Relaxed crystal structures

Er2HfSeS4 (Pnma), relaxed in r2SCAN:
{"group": "Pnma", "cell": {"a": 11.698, "b": 7.66, "c": 7.291}, "sites": [["Er", "8d", 0.1784, 0.9972, 0.0105], ["Hf", "4c", -0.0023, 0.25, 0.5801], ["S", "8d", 0.402, 0.0324, 0.1536], ["Se", "4c", 0.1761, 0.25, 0.3189], ["S", "4c", 0.5011, 0.25, 0.554], ["S", "4c", 0.2909, 0.25, 0.8021]]}

ThMo6Se2S6 (R-3), relaxed in r2SCAN:
{"group": "R-3", "cell": {"a": 9.098, "c": 11.853}, "sites": [["Th", "3a", 0, 0, 0], ["Mo", "18f", 0.8225, 0.8406, 0.4078], ["S", "18f", 0.9536, 0.6637, 0.415], ["Se", "6c", 0, 0, 0.2402]]}

PbMo4Re2Se2S6 (P-1), relaxed in r2SCAN:
{"group": "P-1", "cell": {"a": 6.593, "b": 6.774, "c": 6.605, "alpha": 89.35, "beta": 91.45, "gamma": 89.94}, "sites": [["Pb", "1a", 0, 0, 0], ["Re", "2i", 0.2379, 0.4175, 0.5622], ["Mo", "2i", 0.5639, 0.2434, 0.4217], ["Mo", "2i", 0.411, 0.5539, 0.2341], ["Se", "2i", 0.3807, 0.1186, 0.7525], ["S", "2i", 0.7345, 0.3865, 0.1324], ["S", "2i", 0.1167, 0.7188, 0.3758], ["S", "2i", 0.2379, 0.2454, 0.2544]]}

LuMo5ReSe2S6 (P1), relaxed in r2SCAN:
{"group": "P1", "cell": {"a": 6.534, "b": 6.723, "c": 6.569, "alpha": 91.27, "beta": 90.93, "gamma": 96.59}, "sites": [["Lu", "1a", 0.01, 0.99, 0], ["Re", "1a", 0.1756, 0.507, 0.515], ["Mo", "1a", 0.7185, 0.6898, 0.3997], ["Mo", "1a", 0.4948, 0.34, 0.3709], ["Mo", "1a", 0.4044, 0.8614, 0.5418], ["Mo", "1a", 0.3666, 0.648, 0.1887], ["Mo", "1a", 0.5337, 0.5508, 0.7252], ["Se", "1a", 0.2965, 0.2143, 0.7093], ["Se", "1a", 0.5947, 0.9902, 0.2019], ["S", "1a", 0.6727, 0.4912, 0.0835], ["S", "1a", 0.2127, 0.7066, 0.8283], ["S", "1a", 0.0892, 0.8159, 0.342], ["S", "1a", 0.8086, 0.3851, 0.5801], ["S", "1a", 0.1568, 0.3246, 0.1977], ["S", "1a", 0.7339, 0.8804, 0.7187]]}

LaMo5ReSe2S6 (P1), relaxed in r2SCAN:
{"group": "P1", "cell": {"a": 6.588, "b": 6.735, "c": 6.579, "alpha": 89.17, "beta": 91.14, "gamma": 89.06}, "sites": [["La", "1a", 0.01, 0.99, 0], ["Re", "1a", 0.2601, 0.401, 0.5626], ["Mo", "1a", 0.7902, 0.5576, 0.4394], ["Mo", "1a", 0.5873, 0.2191, 0.4234], ["Mo", "1a", 0.4619, 0.7377, 0.5783], ["Mo", "1a", 0.4374, 0.534, 0.2329], ["Mo", "1a", 0.6113, 0.4219, 0.7686], ["Se", "1a", 0.4017, 0.0991, 0.758], ["Se", "1a", 0.6405, 0.8609, 0.2436], ["S", "1a", 0.7629, 0.3566, 0.1307], ["S", "1a", 0.2836, 0.5993, 0.8679], ["S", "1a", 0.1455, 0.7075, 0.3743], ["S", "1a", 0.9065, 0.2446, 0.6306], ["S", "1a", 0.2607, 0.2254, 0.254], ["S", "1a", 0.7854, 0.7317, 0.7549]]}

ThMo6Se2S6 (P-1), relaxed in r2SCAN:
{"group": "P-1", "cell": {"a": 6.55, "b": 6.663, "c": 6.532, "alpha": 88.93, "beta": 90.98, "gamma": 88.72}, "sites": [["Th", "1a", 0, 0, 0], ["Mo", "2i", 0.2304, 0.4247, 0.5609], ["Mo", "2i", 0.5605, 0.236, 0.4239], ["Mo", "2i", 0.415, 0.5571, 0.2284], ["Se", "2i", 0.3766, 0.1189, 0.7649], ["S", "2i", 0.7458, 0.3694, 0.131], ["S", "2i", 0.1227, 0.745, 0.3644], ["S", "2i", 0.2348, 0.2451, 0.2444]]}

TbMo5ReSe2S6 (P1), relaxed in r2SCAN:
{"group": "P1", "cell": {"a": 6.573, "b": 6.765, "c": 6.602, "alpha": 90.9, "beta": 90.78, "gamma": 95.91}, "sites": [["Tb", "1a", 0.988, 0.01, 0], ["Re", "1a", 0.2901, 0.3202, 0.5933], ["Mo", "1a", 0.8273, 0.5026, 0.4752], ["Mo", "1a", 0.6047, 0.1501, 0.4503], ["Mo", "1a", 0.5092, 0.6668, 0.6186], ["Mo", "1a", 0.472, 0.4578, 0.2671], ["Mo", "1a", 0.6393, 0.3592, 0.8007], ["Se", "1a", 0.4107, 0.022, 0.7882], ["Se", "1a", 0.6963, 0.7976, 0.2832], ["S", "1a", 0.7874, 0.3045, 0.1602], ["S", "1a", 0.3291, 0.516, 0.904], ["S", "1a", 0.1972, 0.6152, 0.4168], ["S", "1a", 0.9216, 0.1912, 0.6513], ["S", "1a", 0.2746, 0.1328, 0.2827], ["S", "1a", 0.8397, 0.68, 0.7958]]}

PbThMo10Re2Se4S12 (P-1), relaxed in r2SCAN:
{"group": "P-1", "cell": {"a": 9.413, "b": 9.345, "c": 9.318, "alpha": 60.07, "beta": 59.63, "gamma": 59.67}, "sites": [["Th", "1a", 0, 0, 0], ["Pb", "1h", 0.5, 0.5, 0.5], ["Re", "2i", 0.3759, 0.1873, 0.0461], ["Mo", "2i", 0.0519, 0.3747, 0.1875], ["Mo", "2i", 0.1909, 0.0485, 0.3699], ["Mo", "2i", 0.1308, 0.3124, 0.4561], ["Mo", "2i", 0.4569, 0.1251, 0.3111], ["Mo", "2i", 0.3178, 0.4515, 0.1303], ["Se", "2i", 0.2515, 0.5023, 0.8689], ["Se", "2i", 0.8718, 0.2477, 0.5066], ["S", "2i", 0.494, 0.8872, 0.2343], ["S", "2i", 0.2512, 0.0046, 0.6249], ["S", "2i", 0.6232, 0.2475, 0.0015], ["S", "2i", 0.0108, 0.6243, 0.2493], ["S", "2i", 0.1274, 0.1246, 0.1141], ["S", "2i", 0.381, 0.371, 0.3837]]}

PbThMo10Re2Se4S12 (P-1), relaxed in r2SCAN:
{"group": "P-1", "cell": {"a": 6.63, "b": 6.634, "c": 13.131, "alpha": 89.69, "beta": 90.11, "gamma": 89.65}, "sites": [["Th", "1a", 0, 0, 0], ["Pb", "1b", 0, 0, 0.5], ["Re", "2i", 0.5914, 0.4398, 0.3791], ["Mo", "2i", 0.2478, 0.4215, 0.2772], ["Mo", "2i", 0.5679, 0.2323, 0.2053], ["Mo", "2i", 0.4266, 0.5605, 0.1122], ["Mo", "2i", 0.7762, 0.5771, 0.2145], ["Mo", "2i", 0.4554, 0.7625, 0.2869], ["Se", "2i", 0.3868, 0.119, 0.3765], ["Se", "2i", 0.891, 0.2466, 0.3125], ["S", "2i", 0.2838, 0.6186, 0.4358], ["S", "2i", 0.6348, 0.8724, 0.124], ["S", "2i", 0.7506, 0.3678, 0.06], ["S", "2i", 0.1362, 0.7443, 0.1835], ["S", "2i", 0.2473, 0.2436, 0.1171], ["S", "2i", 0.7707, 0.7439, 0.3748]]}

PbThMo10Re2Se6S10 (P-1), relaxed in r2SCAN:
{"group": "P-1", "cell": {"a": 6.644, "b": 6.663, "c": 13.289, "alpha": 89.48, "beta": 89.98, "gamma": 90.85}, "sites": [["Th", "1a", 0, 0, 0], ["Pb", "1b", 0, 0, 0.5], ["Re", "2i", 0.5911, 0.4393, 0.3807], ["Mo", "2i", 0.2502, 0.4169, 0.2793], ["Mo", "2i", 0.5692, 0.2321, 0.2091], ["Mo", "2i", 0.4295, 0.5585, 0.1173], ["Mo", "2i", 0.7789, 0.5804, 0.2191], ["Mo", "2i", 0.4581, 0.76, 0.2893], ["Se", "2i", 0.3866, 0.1153, 0.3774], ["Se", "2i", 0.8893, 0.2498, 0.3158], ["S", "2i", 0.2856, 0.6137, 0.4359], ["S", "2i", 0.6403, 0.8726, 0.1282], ["Se", "2i", 0.7649, 0.3725, 0.0567], ["S", "2i", 0.1415, 0.7397, 0.1874], ["S", "2i", 0.2507, 0.2375, 0.1208], ["S", "2i", 0.7713, 0.7451, 0.3769]]}

ErScSeS2 (Pnma), relaxed in r2SCAN:
{"group": "Pnma", "cell": {"a": 6.941, "b": 10.01, "c": 6.399}, "sites": [["Er", "4c", 0.094, 0.25, 0.9299], ["Sc", "4b", 0, 0, 0.5], ["Se", "4c", 0.4476, 0.25, 0.1529], ["S", "8d", 0.3106, 0.0766, 0.6834]]}
